Relaxed surfaces of ScAuS2 (R-3m)

Miller indices refer to the conventional cell with roughly a = 3.7 Å, c = 22.6 Å. A slab's termination, or an adsorbate's site, needn't be the most stable one. Unless it was free, the lattice is the bulk crystal's, which may come from another functional.

A (01-15) slab (12 Au, 24 S and 12 Sc atoms), relaxed in r2SCAN:
48
Lattice="7.5852 0 0 1.8963 9.1283 0 0 0 30.6701" pbc="T T F"
S 1.883 5.047 8.49
S 5.704 4.938 8.552
S 5.686 1.677 8.676
S 1.905 1.64 8.816
Sc 3.718 3.407 9.04
Sc 7.663 3.387 9.043
Au 7.529 8.498 8.966
Au 5.742 6.688 10.04
Au 1.839 6.754 10.014
Sc 1.898 1.207 11.275
Sc 5.685 1.166 11.273
S 5.656 8.543 11.448
S 3.812 2.948 11.475
S 7.565 2.941 11.48
S 1.924 8.565 11.459
Au 3.827 4.79 12.819
Au 7.552 4.79 12.816
S 1.899 1.049 13.924
S 5.685 1.047 13.903
Sc 1.898 8.447 14.041
Sc 5.687 8.44 14.035
S 3.791 6.682 14.089
S 7.586 6.684 14.084
Au 5.68 2.87 15.311
Au 1.905 2.848 15.36
Sc 3.794 6.406 16.635
Sc 7.584 6.4 16.629
S 1.895 8.162 16.587
S 5.69 8.165 16.581
S 5.686 4.669 16.746
S 1.9 4.671 16.767
Au 3.758 0.929 17.851
Au 7.619 0.928 17.854
S 3.773 2.77 19.195
S 7.606 2.777 19.19
S 3.826 6.303 19.222
S 7.558 6.282 19.212
Sc 5.687 4.511 19.396
Sc 1.9 4.552 19.397
Au 3.739 8.159 20.63
Au 7.643 8.092 20.656
Sc 3.867 2.312 21.63
Sc 7.508 2.331 21.627
Au 1.953 6.349 21.704
S 5.68 4.078 21.854
S 1.899 4.041 21.995
S 1.881 0.78 22.118
S 5.702 0.671 22.18
